Relaxed structures: Cmc21 MoP2(010) on P63/mmc Ru(10-11)

5 cells of MoP2(010) on 6 of Ru(10-11), with [001] along [2-1-1-3]; the film is strained by +2.6% and −2.5% in the plane and +0.2% along its normal. The learned potential PET-MAD placed the film on the substrate, for up to three pairs of terminations. DFT then relaxed up to 6 Å on each side of the interface, with the rest of the substrate held and the rest of the film rigid, and the same atoms of each slab alone.

The interface (30 Mo, 60 P and 72 Ru atoms), relaxed in r2SCAN+rVV10:
162
Lattice="1.3496 4.8653 0 -14.8454 4.8653 0 0 0 40.96" pbc="T T F"
Ru -13.497 4.692 6.702
Ru -10.798 4.692 6.702
Ru -8.099 4.692 6.702
Ru -5.4 4.692 6.702
Ru -2.7 4.692 6.702
Ru -0.001 4.692 6.702
Ru -6.748 2.472 6.987
Ru -4.049 2.472 6.987
Ru -1.35 2.472 6.987
Ru -13.496 7.337 6.987
Ru -10.797 7.337 6.987
Ru -8.098 7.337 6.987
Ru -2.701 0.918 8.659
Ru -0.002 0.918 8.659
Ru -12.148 5.783 8.659
Ru -9.449 5.783 8.659
Ru -6.75 5.783 8.659
Ru -4.051 5.783 8.659
Ru -10.797 3.544 8.963
Ru -8.098 3.544 8.963
Ru -5.399 3.544 8.963
Ru -2.7 3.544 8.963
Ru 0 3.544 8.963
Ru -12.147 8.409 8.963
Ru -4.049 2.057 10.712
Ru -1.35 2.057 10.712
Ru -13.496 6.922 10.712
Ru -10.797 6.922 10.712
Ru -8.098 6.922 10.712
Ru -5.399 6.922 10.712
Ru -12.147 4.677 11.049
Ru -9.448 4.677 11.049
Ru -6.748 4.677 11.049
Ru -4.049 4.677 11.049
Ru -1.35 4.677 11.049
Ru -13.496 9.542 11.049
Ru -8.105 3.183 12.719
Ru -5.388 3.185 12.721
Ru -2.694 3.188 12.74
Ru 0.012 3.194 12.759
Ru -12.14 8.049 12.777
Ru -9.458 8.051 12.759
Ru -1.336 0.936 13.103
Ru -13.488 5.8 13.107
Ru -10.807 5.8 13.105
Ru -8.108 5.799 13.067
Ru -5.387 5.804 13.056
Ru -2.692 5.809 13.062
Ru -9.457 4.308 14.806
Ru -6.713 4.323 14.752
Ru -4.037 4.346 14.793
Ru -1.361 4.313 14.769
Ru -12.137 4.336 14.855
Ru -13.492 9.182 14.854
Ru -5.401 2.065 15.104
Ru -2.709 2.066 15.146
Ru 0.012 2.057 15.145
Ru -6.75 6.956 15.061
Ru -12.123 6.964 15.207
Ru -9.482 6.971 15.179
Ru -8.069 5.431 16.632
Ru -5.436 5.427 16.724
Ru -1.413 0.537 16.84
Ru -2.727 5.446 16.841
Ru -13.472 5.407 16.905
Ru -10.695 5.375 16.97
Ru -6.797 3.129 17.058
Ru -1.384 3.195 17.056
Ru -9.405 3.124 17.191
Ru -4.124 3.193 17.15
Ru -10.748 8.071 17.259
Ru -13.5 8.069 17.393
P -0.081 1.675 18.279
P -11.991 6.423 18.499
P -5.657 4.255 18.698
P -8.738 5.185 18.693
P -2.685 3.262 18.871
Mo -10.657 4.234 19.766
Mo -1.725 1.29 19.928
Mo -4.694 2.308 19.887
Mo -7.682 3.293 19.855
P 0.606 3.793 19.872
Mo -13.609 5.151 19.87
P -8.364 6.869 19.989
P -2.395 4.931 20.117
P -5.387 5.874 20.095
P -11.287 7.774 20.056
P -0.078 1.368 21.643
P -6.053 3.362 21.65
P -9.036 4.354 21.614
P -11.948 5.295 21.611
P -3.081 2.406 21.689
Mo -1.043 3.735 21.837
Mo -4.044 4.735 21.9
Mo -7.025 5.712 21.868
Mo -9.976 6.681 21.85
Mo -12.936 7.625 21.851
P 0.871 4.685 23.076
P -2.099 5.675 23.098
P -5.095 6.668 23.094
P -8.054 7.66 23.07
P -11.013 8.613 23.07
P -1.299 2.793 24.18
P -4.268 3.766 24.18
P -7.237 4.739 24.18
P -10.206 5.712 24.18
P -13.175 6.686 24.18
Mo -0.249 0.835 25.375
Mo -3.218 1.808 25.375
Mo -6.187 2.781 25.375
Mo -9.156 3.754 25.375
Mo -12.125 4.727 25.375
P -0.905 4.328 25.645
P -3.875 5.301 25.645
P -6.843 6.274 25.645
P -9.813 7.247 25.645
P -12.782 8.22 25.645
P -1.581 1.897 27.203
P -4.55 2.87 27.203
P -7.519 3.843 27.203
P -10.488 4.816 27.203
P -13.457 5.789 27.203
Mo 0.426 3.27 27.473
Mo -2.543 4.243 27.473
Mo -5.512 5.216 27.473
Mo -8.481 6.189 27.473
Mo -11.45 7.162 27.473
P -0.622 5.226 28.668
P -3.591 6.199 28.668
P -6.56 7.172 28.668
P -9.53 8.145 28.668
P -12.499 9.118 28.668
P 0.181 2.277 29.766
P -2.788 3.25 29.766
P -5.757 4.223 29.766
P -8.726 5.196 29.766
P -11.695 6.169 29.766
Mo -1.741 1.33 30.969
Mo -4.71 2.303 30.969
Mo -7.68 3.276 30.969
Mo -10.649 4.249 30.969
Mo -13.618 5.222 30.969
P 0.568 3.842 31.196
P -2.401 4.816 31.196
P -5.37 5.789 31.196
P -8.339 6.762 31.196
P -11.308 7.735 31.196
P -0.12 1.42 32.885
P -3.089 2.393 32.885
P -6.058 3.367 32.885
Mo -1.065 3.775 32.935
P -9.027 4.34 32.885
Mo -4.034 4.748 32.935
P -11.997 5.313 32.885
Mo -7.003 5.721 32.935
Mo -9.972 6.694 32.935
Mo -12.941 7.667 32.935
P 0.837 4.633 34.278
P -2.132 5.606 34.278
P -5.101 6.579 34.278
P -8.07 7.552 34.278
P -11.039 8.525 34.278

The strained slab of Cmc21 MoP2(010) alone (30 Mo and 60 P atoms), relaxed in r2SCAN+rVV10:
90
Lattice="1.3496 4.8653 0 -14.8454 4.8653 0 0 0 28.8" pbc="T T F"
P 0.173 2.191 6.574
P -2.796 3.164 6.574
P -5.765 4.137 6.574
P -8.734 5.11 6.574
P -11.703 6.083 6.574
Mo -1.74 1.331 7.837
Mo -4.709 2.304 7.837
Mo -7.678 3.277 7.837
Mo -10.648 4.25 7.837
Mo -13.617 5.223 7.837
P 0.564 3.821 7.997
P -2.405 4.794 7.997
P -5.374 5.767 7.997
P -8.343 6.74 7.997
P -11.312 7.713 7.997
P -0.109 1.377 9.621
P -3.078 2.35 9.621
P -6.047 3.323 9.621
P -9.016 4.296 9.621
P -11.985 5.269 9.621
Mo -1.072 3.731 9.835
Mo -4.041 4.704 9.835
Mo -7.01 5.677 9.835
Mo -9.979 6.65 9.835
Mo -12.948 7.623 9.835
P 0.853 4.691 11.059
P -2.116 5.665 11.059
P -5.085 6.638 11.059
P -8.054 7.611 11.059
P -11.023 8.584 11.059
P -1.307 2.767 12.155
P -4.276 3.74 12.155
P -7.245 4.713 12.155
P -10.214 5.686 12.155
P -13.183 6.659 12.155
Mo -0.257 0.809 13.35
Mo -3.226 1.782 13.35
Mo -6.195 2.755 13.35
Mo -9.164 3.728 13.35
Mo -12.133 4.701 13.35
P -0.914 4.301 13.62
P -3.883 5.274 13.62
P -6.852 6.247 13.62
P -9.821 7.221 13.62
P -12.79 8.194 13.62
P -1.589 1.87 15.178
P -4.558 2.843 15.178
P -7.527 3.816 15.178
P -10.496 4.789 15.178
P -13.465 5.762 15.178
Mo 0.418 3.243 15.448
Mo -2.551 4.216 15.448
Mo -5.52 5.189 15.448
Mo -8.489 6.162 15.448
Mo -11.458 7.135 15.448
P -0.63 5.199 16.643
P -3.599 6.173 16.643
P -6.569 7.146 16.643
P -9.538 8.119 16.643
P -12.507 9.092 16.643
P 0.173 2.25 17.741
P -2.796 3.224 17.741
P -5.765 4.197 17.741
P -8.735 5.17 17.741
P -11.704 6.143 17.741
Mo -1.75 1.303 18.944
Mo -4.719 2.276 18.944
Mo -7.688 3.249 18.944
Mo -10.657 4.223 18.944
Mo -13.626 5.196 18.944
P 0.56 3.816 19.171
P -2.409 4.789 19.171
P -5.378 5.762 19.171
P -8.348 6.735 19.171
P -11.316 7.708 19.171
P -0.128 1.394 20.86
P -3.097 2.367 20.86
P -6.066 3.34 20.86
Mo -1.073 3.748 20.91
P -9.036 4.313 20.86
Mo -4.042 4.721 20.91
P -12.005 5.286 20.86
Mo -7.011 5.694 20.91
Mo -9.98 6.668 20.91
Mo -12.949 7.641 20.91
P 0.829 4.606 22.253
P -2.14 5.579 22.253
P -5.109 6.552 22.253
P -8.078 7.526 22.253
P -11.047 8.499 22.253
